Relaxed structures: amorphous Si60B20P20 oxide

A learned potential made each cell by melting and quenching, and DFT then relaxed it at 0 K.

A cell of the glass, with its volume free (B7O68P7Si20), relaxed in r2SCAN+rVV10:
102
Lattice="11.3899 0 0 0 11.3899 0 0 0 11.3899" pbc="T T T"
O 4.397 10.516 0.037
O 7.069 2.473 0.153
O 3.38 1.541 0.393
O 8.465 9.659 0.356
Si 3.059 11.332 0.44
O 3.089 6.616 0.46
O 0.506 6.286 0.687
Si 7.78 3.743 0.876
B 3.272 5.493 1.223
O 2.214 4.552 1.25
O 6.793 4.876 1.488
P 0.811 5.106 1.679
O 2.46 10.814 1.836
O 11.159 4.14 1.896
Si 8.009 9.508 1.862
O 8.709 3.186 2.045
O 4.32 5.199 1.993
O 6.41 9.522 2.036
O 8.642 8.123 2.496
Si 5.793 5.516 2.59
O 1.289 8.381 2.59
O 3.829 8.752 2.554
O 5.891 7.122 2.762
Si 2.44 9.539 2.792
O 8.662 10.693 2.803
Si 5.39 8.636 2.942
O 1.291 5.914 3.012
O 11.208 10.679 3.106
B 8.398 2.749 3.284
O 10.673 7.175 3.418
O 7.18 2.126 3.498
P 0.843 7.286 3.629
P 9.914 10.596 3.752
P 9.284 7.778 3.879
O 6.023 4.886 4.044
O 9.266 2.969 4.298
O 2.299 10.157 4.282
O 5.457 9.282 4.434
O 9.659 9.185 4.503
B 6.63 1.777 4.719
O 8.508 6.925 4.749
O 9.646 0.225 4.859
O 1.344 7.502 4.97
O 7.029 0.61 5.331
O 5.79 2.646 5.354
Si 6.225 4.222 5.51
P 2.232 10.45 5.775
O 2.338 0.611 5.859
Si 9.09 3.318 5.877
Si 4.887 8.981 5.905
Si 8.49 0.473 6.032
O 7.769 4.241 5.99
O 4.52 7.415 5.967
O 10.485 3.968 6.291
O 3.554 9.879 6.33
O 1.626 3.113 6.44
O 0.988 10.021 6.457
O 5.3 4.977 6.592
O 8.903 1.895 6.674
Si 2.357 1.793 6.983
O 5.956 9.371 7.021
O 8.55 10.583 6.951
Si 0.437 4.034 7.128
O 0.875 5.547 7.247
Si 4.736 6.358 7.194
O 3.919 1.977 7.379
O 10.516 8.832 7.522
B 0.512 9.127 7.745
O 1.453 8.06 7.752
O 3.32 6.118 7.895
Si 9.166 9.532 8.029
Si 1.776 6.559 8.109
O 1.572 1.316 8.327
O 5.742 7.064 8.268
O 8.03 8.394 8.297
Si 6.435 8.531 8.333
O 6.137 2.391 8.527
O 0.283 3.415 8.643
P 4.792 1.878 8.683
O 9.078 4.734 8.657
O 0.66 9.974 8.872
O 4.66 0.352 9.085
P 0.656 2.091 9.363
O 9.206 10.424 9.37
O 5.902 9.397 9.604
O 3.897 2.649 9.739
O 1.514 6.28 9.695
O 10.918 1.314 9.828
B 8.867 4.599 9.849
Si 5.44 10.806 10.221
Si 0.842 9.98 10.438
O 1.65 2.557 10.491
B 2.977 2.248 10.693
O 1.957 11.117 10.699
O 6.64 0.29 10.772
Si 9.409 10.738 10.918
O 1.456 8.577 11.041
O 8.673 4.514 11.135
Si 1.657 6.994 11.113
B 7.53 1.218 11.226
O 10.92 10.333 11.321
O 8.829 0.813 11.385

A cell of the glass, with its volume free (B7O68P7Si20), relaxed in r2SCAN+rVV10:
102
Lattice="11.5213 0 0 0 11.5213 0 0 0 11.5213" pbc="T T T"
Si 3.356 5.717 0.038
O 10.398 8.148 0.109
O 1.31 0.976 0.27
O 6.353 3.409 0.293
O 9.09 2.302 0.398
Si 9.659 3.839 0.374
O 11.241 3.722 0.593
O 2.022 5.013 0.592
Si 5.743 2.006 0.784
O 3.956 6.611 1.281
O 6.913 1.109 1.428
Si 0.94 4.228 1.461
P 10.27 8.591 1.613
P 1.384 1.324 1.668
Si 8.45 1.577 1.691
O 9.018 4.603 1.674
O 11.148 9.906 1.729
O 4.649 2.275 1.998
O 9.277 0.286 2.142
O 1.586 2.818 2.075
O 8.909 8.817 2.092
O 2.71 0.69 2.385
O 11.058 7.512 2.379
O 0.29 0.773 2.617
B 8.288 4.03 2.666
O 0.463 5.103 2.73
Si 10.641 11.151 2.671
Si 3.483 6.47 2.827
O 8.333 2.67 2.895
P 3.942 1.369 3.002
O 2.04 7.17 2.989
O 3.381 4.855 3.134
Si 0.55 6.626 3.286
O 4.794 0.182 3.387
O 7.456 4.8 3.414
O 6.507 10.095 3.417
O 4.44 7.149 3.937
O 7.553 7.401 3.875
B 5.993 11.215 3.977
O 3.538 2.287 4.142
O 10.425 10.638 4.172
Si 7.189 8.893 4.338
Si 3.48 3.928 4.447
Si 7.897 5.931 4.474
O 9.424 5.697 4.862
O 0.248 6.76 4.851
B 9.299 10.693 4.945
O 8.45 9.617 5.04
O 6.407 0.382 5.063
O 4.868 4.231 5.15
O 2.19 4.184 5.368
O 5.921 8.659 5.374
O 11.235 4.314 5.524
Si 4.598 7.72 5.459
O 8.986 0.334 5.602
O 0.856 2.025 5.554
O 7.024 5.653 5.803
Si 10.728 5.971 5.84
P 0.891 3.425 5.923
O 3.244 8.513 5.91
Si 7.524 0.602 6.251
Si 5.596 5.121 6.29
O 4.726 6.483 6.514
O 9.812 7.374 6.577
O 7.387 2.086 6.846
O 0.956 8.845 6.974
P 2.385 8.88 7.189
O 7.69 8.319 7.334
O 11.37 5.833 7.412
O 7.254 10.986 7.394
O 1.09 3.667 7.499
O 5.723 4.133 7.539
O 5.14 9.468 7.597
O 2.952 10.285 7.661
P 8.95 7.51 7.796
Si 6.734 9.533 7.873
Si 6.844 3.061 8.061
B 4.253 10.383 8.104
O 2.206 5.781 8.152
P 0.824 5.018 8.295
O 8.466 6.153 8.29
O 2.943 8.003 8.387
O 7.971 3.877 8.805
O 6.025 2.051 9.028
B 2.718 6.777 8.962
O 9.629 8.296 8.961
O 4.617 11.352 8.973
O 6.815 9.347 9.465
O 0.43 4.833 9.675
Si 5.653 0.723 9.821
Si 8.09 5.34 9.761
O 6.507 5.244 10.295
O 3.052 6.634 10.264
B 7.464 10.22 10.299
O 7.018 11.504 10.348
O 9.309 4.688 10.621
O 8.231 6.905 10.616
Si 9.12 8.206 10.578
O 8.544 9.712 10.939
B 5.778 4.443 11.072
O 4.919 1.193 11.195
O 4.42 4.568 11.194

A cell of the glass, with its volume free (B6O64P6Si20), relaxed in r2SCAN+rVV10:
96
Lattice="11.0724 0 0 0 11.0724 0 0 0 11.0724" pbc="T T T"
Si 1.555 0.463 0.201
O 2.57 1.733 0.184
O 10.162 6.292 0.215
Si 0.329 5.217 0.298
O 5.788 0.522 0.377
Si 6.013 2.127 0.489
O 4.585 2.858 0.668
O 3.573 6.073 1.007
B 7.454 8.758 1.003
O 4.133 9.389 1.039
B 3.456 2.211 1.054
B 7.014 5.421 1.123
O 8.637 8.033 1.09
O 9.374 2.345 1.329
O 8.117 4.656 1.34
O 1.489 10.76 1.649
O 6.86 2.431 1.836
O 0.738 5.256 1.867
O 6 5.525 2.025
Si 8.256 3.212 2.084
O 6.61 8.796 2.065
Si 4.491 6.059 2.322
Si 5.008 8.993 2.331
O 3.257 2.004 2.423
O 0.761 2.508 2.356
O 4.524 7.564 2.91
O 10.874 7.61 2.961
P 0.808 10.641 3.047
O 10.444 10.751 3.122
P 1.879 2.101 3.188
Si 0.414 6.072 3.206
O 3.826 5.045 3.392
O 4.827 10.22 3.371
B 0.996 8.041 3.539
O 8.556 3.571 3.633
O 1.464 9.326 3.636
O 1.665 0.681 3.875
O 1.72 6.882 3.861
O 10.666 5.121 4.211
O 5.006 2.896 4.342
O 2.293 3.049 4.343
O 8.298 6.192 4.29
Si 3.724 3.877 4.457
Si 9.109 4.779 4.54
B 4.547 10.313 4.699
O 4.652 0.443 5.338
O 7.055 1.565 5.348
O 8.163 8.867 5.291
O 6.142 7.228 5.397
Si 7.772 7.278 5.373
O 4.221 9.188 5.407
Si 5.461 1.819 5.457
O 9.569 1.751 5.781
O 3.616 4.372 5.996
O 8.96 4.418 6.127
O 0.1 7.581 6.123
B 7.589 9.697 6.228
P 8.294 1.318 6.304
Si 5.26 8.309 6.262
O 8.216 10.862 6.607
O 8.396 6.833 6.815
O 6.385 9.385 6.819
O 5.089 2.521 6.888
P 0.627 6.668 7.128
P 4.23 3.768 7.325
Si 9.043 5.461 7.35
O 4.422 7.471 7.349
O 7.815 2.067 7.617
O 5.328 4.869 7.604
O 10.647 5.697 7.73
O 1.95 6.49 7.68
Si 5.007 6.32 8.318
O 3.274 3.474 8.369
O 6.432 6.954 8.719
O 8.331 5.114 8.767
Si 7.732 1.757 9.216
O 7.147 0.238 9.255
O 4.119 5.895 9.565
Si 7.64 6.365 9.583
O 8.795 7.519 9.729
O 4.831 9.864 9.688
O 9.2 2.042 9.782
O 6.719 2.634 10.17
O 2.909 7.99 10.306
O 2.317 10.465 10.348
Si 6.197 10.516 10.289
O 1.567 5.719 10.483
Si 3.017 6.411 10.602
Si 3.532 9.432 10.597
O 10.915 3.778 10.85
O 10.738 8.754 10.843
O 0.13 1.051 10.886
O 7.138 9.355 10.901
Si 10.211 2.321 11.019
O 6.935 6.065 10.996
P 9.694 7.761 11.008

A cell of the glass, with its volume free (B7O68P7Si20), relaxed in r2SCAN+rVV10:
102
Lattice="11.2838 0 0 0 11.2838 0 0 0 11.2838" pbc="T T T"
O 10.528 3.846 0.218
Si 6.369 4.094 0.224
O 4.419 9.278 0.281
O 0.661 1.035 0.374
O 7.977 3.954 0.458
O 7.15 7.481 0.47
O 10.065 9.359 0.918
O 1.569 3.629 1.098
Si 5.47 10.268 1.104
O 5.604 4.367 1.601
O 4.692 0.078 1.934
Si 7.148 7.918 2.038
O 6.382 9.351 2.037
O 2.101 9.65 2.219
Si 9.798 9.273 2.475
O 2.72 1.65 2.565
Si 2.099 3.135 2.555
O 8.609 8.21 2.695
O 3.287 4.16 2.938
O 6.422 6.785 2.911
Si 4.895 3.947 2.983
Si 4.159 1.081 3.066
O 9.538 10.772 3.081
O 5.164 2.359 3.224
O 11.19 8.758 3.214
P 1.233 9.607 3.381
O 0.797 3.254 3.458
B 6.61 5.761 3.795
O 0.731 10.984 3.944
O 5.569 4.906 4.094
O 4.338 8.525 4.084
Si 10.441 0.04 4.319
O 7.827 5.526 4.336
O 2.519 6.589 4.323
O 4.079 0.358 4.516
O 10.39 1.61 4.624
Si 11.151 3.052 4.75
O 10.043 4.212 4.749
P 3.15 8.005 4.724
O 1.896 8.998 4.696
Si 8.948 5.185 5.415
O 9.997 10.365 5.531
B 2.668 6.237 5.698
O 3.416 2.517 5.776
O 9.548 6.635 5.828
Si 4.029 1.023 5.992
O 0.829 3.17 6.042
O 2.716 5.019 6.193
O 3.231 7.451 6.224
Si 2.347 3.495 6.536
O 5.5 0.959 6.693
O 0.606 6.87 6.652
O 8.409 4.501 6.763
B 9.873 9.91 6.801
O 3.047 0.185 6.97
P 10.485 7.116 6.994
O 10.07 8.615 7.125
O 0.456 0.659 7.171
O 9.425 2.142 7.322
Si 8.423 3.328 7.844
O 9.548 10.794 7.804
Si 1.748 11.219 7.84
Si 10.308 0.945 7.91
O 6.894 2.824 7.903
O 1.504 9.61 7.936
Si 6.023 1.497 8.131
O 2.519 3.198 8.08
O 9.993 6.456 8.291
B 1.987 8.733 8.831
O 7.066 0.543 8.973
O 4.695 1.75 9.003
O 2.604 5.328 9.207
O 7.762 6.927 9.156
O 8.947 3.727 9.305
B 2.535 3.862 9.32
O 1.314 7.656 9.299
O 1.773 0.47 9.41
O 3.282 9.017 9.368
O 6.696 9.386 9.389
O 10.679 1.294 9.468
B 9.186 6.929 9.469
O 9.655 8.242 9.838
O 1.153 3.538 9.938
O 5.185 7.519 9.914
B 4.629 2.662 10.036
P 7.157 10.637 9.968
Si 1.955 6.423 10.138
O 11.248 10.315 10.183
P 0.478 0.513 10.319
O 3.552 3.426 10.253
Si 6.676 6.874 10.314
O 6.176 5.345 10.517
P 4.026 8.273 10.502
O 8.629 10.66 10.474
O 9.417 5.987 10.579
Si 9.858 9.558 10.633
Si 9.16 4.43 10.738
O 5.769 2.765 10.812
O 3.053 7.239 11.11
P 0.719 4.136 11.246
O 0.93 5.692 11.195
O 6.332 11.067 11.242

A cell of the glass, with its volume free (B7O68P7Si20), relaxed in r2SCAN+rVV10:
102
Lattice="11.4832 0 0 0 11.4832 0 0 0 11.4832" pbc="T T T"
B 5.145 2.488 0.116
O 7.657 8.264 0.135
O 0.928 6.348 0.237
O 7.442 11.374 0.724
O 9.871 6.94 0.791
O 2.091 2.744 0.863
O 3.967 10.948 0.884
Si 8.396 7.421 1.274
O 9.827 10.692 1.346
O 11.166 2.014 1.414
O 4.959 2.982 1.368
O 8.997 3.824 1.388
Si 11.295 6.515 1.379
O 7.563 6.074 1.558
P 8.609 11.378 1.763
O 1.703 0.319 1.92
Si 1.225 1.89 1.917
Si 9.835 2.61 2.113
O 8.754 1.39 2.168
Si 3.003 10.884 2.176
O 11.404 5.213 2.321
Si 8.139 4.834 2.401
O 0.197 7.823 2.352
O 2.603 9.293 2.464
O 8.515 8.233 2.671
Si 5.558 3.156 2.845
O 6.87 4.064 2.976
O 7.911 10.769 3.02
O 4.454 7.604 3.096
O 1.497 2.49 3.379
O 6.004 1.75 3.545
O 10.241 3.186 3.548
P 3.262 8.301 3.517
O 3.823 11.318 3.486
O 9.12 5.371 3.6
O 4.396 3.828 3.761
Si 10.691 4.837 3.783
P 0.516 7.635 3.843
Si 8.321 9.373 3.765
O 2.053 7.286 3.878
O 11.126 6.618 4.483
O 0.473 9 4.551
O 9.671 9.63 4.613
O 3.35 9.128 4.844
O 7.154 9.113 4.831
B 6.119 1.7 4.915
Si 1.186 3.014 4.881
O 0.326 4.377 4.915
B 10.932 9.849 4.994
Si 3.718 10.737 5.017
Si 4.162 3.472 5.314
O 7.299 1.342 5.484
O 5.241 10.805 5.542
O 2.431 0.041 5.572
O 2.607 3.282 5.626
O 0.479 1.827 5.72
O 5.072 2.176 5.691
O 11.306 10.834 5.822
Si 6.468 9.885 6.078
Si 1.004 0.396 6.229
O 4.709 4.729 6.22
B 7.831 0.711 6.561
O 7.516 10.885 6.827
O 6.067 8.715 7.096
O 8.756 1.361 7.342
O 3.697 10.315 7.529
P 4.961 4.859 7.75
O 1.152 0.406 7.818
O 5.709 6.222 7.841
O 3.467 5.186 8.242
Si 5.619 7.769 8.29
O 5.596 3.742 8.419
O 1.744 9.048 8.542
O 4.03 8.066 8.623
P 3.25 9.423 8.588
Si 9.097 1.561 8.894
Si 0.575 0.528 9.304
O 10.622 1.259 9.271
O 8.767 3.131 9.284
O 1.824 6.353 9.547
O 6.539 8.017 9.572
B 0.84 9.261 9.604
P 2.954 5.271 9.746
O 8.114 0.664 9.792
O 2.197 3.918 9.941
O 0.38 10.497 9.889
P 9.225 4.435 9.971
O 3.385 9.992 10.046
O 8.179 5.429 10.108
O 1.64 1.355 10.181
O 10.648 4.495 10.28
O 0.468 8.18 10.333
O 5.692 11.197 10.336
B 1.058 6.955 10.522
O 3.993 5.586 10.715
O 4.096 2.266 10.752
Si 2.508 2.561 10.811
Si 6.919 0.628 10.851
B 6.516 8.344 10.896
Si 4.628 10.244 11.089
O 6.408 2.104 11.217
O 5.37 8.869 11.461

A cell of the glass, with its volume free (B6O64P6Si20), relaxed in r2SCAN+rVV10:
96
Lattice="11.2177 0 0 0 11.2177 0 0 0 11.2177" pbc="T T T"
O 4.544 5.735 0.179
O 10.007 8.442 0.268
Si 6.075 6.2 0.421
O 1.585 1.532 0.477
O 1.904 10.388 0.512
O 10.168 1.473 0.627
Si 6.874 3.285 0.864
O 6.887 4.906 0.923
O 10.49 5.986 0.972
O 4.301 9.726 1.247
B 1.783 0.4 1.309
O 7.706 9.571 1.399
O 8.261 2.871 1.512
O 6.096 7.344 1.543
Si 9.258 8.985 1.589
O 5.669 2.651 1.732
Si 9.724 2.359 1.91
O 3.128 0.625 2
O 10.748 3.619 2.052
O 0.778 0.245 2.318
Si 7.119 8.311 2.305
Si 10.456 5.181 2.353
O 10.182 9.973 2.413
P 4.068 10.735 2.399
O 8.655 7.732 2.518
O 5.367 0.214 2.811
B 0.242 10.313 2.762
Si 5.579 1.852 3.121
O 9.061 5.182 3.228
O 9.557 1.683 3.383
O 0.334 5.844 3.39
O 0.928 9.462 3.616
O 3.58 9.886 3.58
O 6.398 8.613 3.715
O 6.983 1.85 3.865
O 4.379 2.506 3.961
Si 8.431 1.951 4.528
Si 2.202 9.897 4.511
Si 8.935 4.954 4.818
P 0.583 5.482 4.918
O 2.029 0.178 5.006
B 6.715 9.031 4.961
O 1.446 4.331 5.1
O 8.544 3.447 5.164
O 7.073 10.299 5.208
O 7.812 5.997 5.44
O 10.342 5.342 5.518
Si 4.18 2.651 5.574
O 1.027 6.817 5.566
O 2.553 8.843 5.647
O 8.622 0.891 5.728
B 1.846 1.144 5.938
O 4.323 4.225 5.985
O 6.62 8.099 6.007
O 5.317 1.688 6.147
O 2.727 2.158 6.057
O 3.516 6.475 6.33
B 4.437 5.499 6.351
Si 2.25 7.477 6.431
P 6.985 6.719 6.517
P 7.893 10.919 6.468
O 5.747 5.897 6.809
O 0.812 1.032 6.855
O 8.806 9.941 7.037
O 6.843 0.292 7.39
B 5.891 1.424 7.43
O 7.786 6.895 7.799
O 4.469 9.775 7.83
O 6.58 2.589 7.905
O 1.775 7.856 7.922
Si 1.314 1.087 8.386
O 4.806 1.061 8.4
O 2.523 0.012 8.468
O 0.98 4.922 8.565
P 4.081 10.945 8.612
O 1.946 2.567 8.715
O 7.666 4.631 9.037
Si 6.465 3.525 9.159
O 5.018 4.302 9.235
O 3.263 6.273 9.197
Si 7.949 6.182 9.301
P 1.395 3.835 9.444
Si 2.125 7.402 9.436
O 0.176 0.846 9.512
O 9.431 6.49 9.816
Si 3.887 5.088 10.066
O 4.177 10.764 10.181
O 6.806 6.772 10.291
O 0.77 7.109 10.289
O 0.248 3.31 10.373
O 2.589 4.158 10.436
O 2.951 8.459 10.355
O 6.688 2.769 10.574
Si 0.224 1.731 10.893
Si 10.511 7 10.918
Si 3.261 9.811 11.124
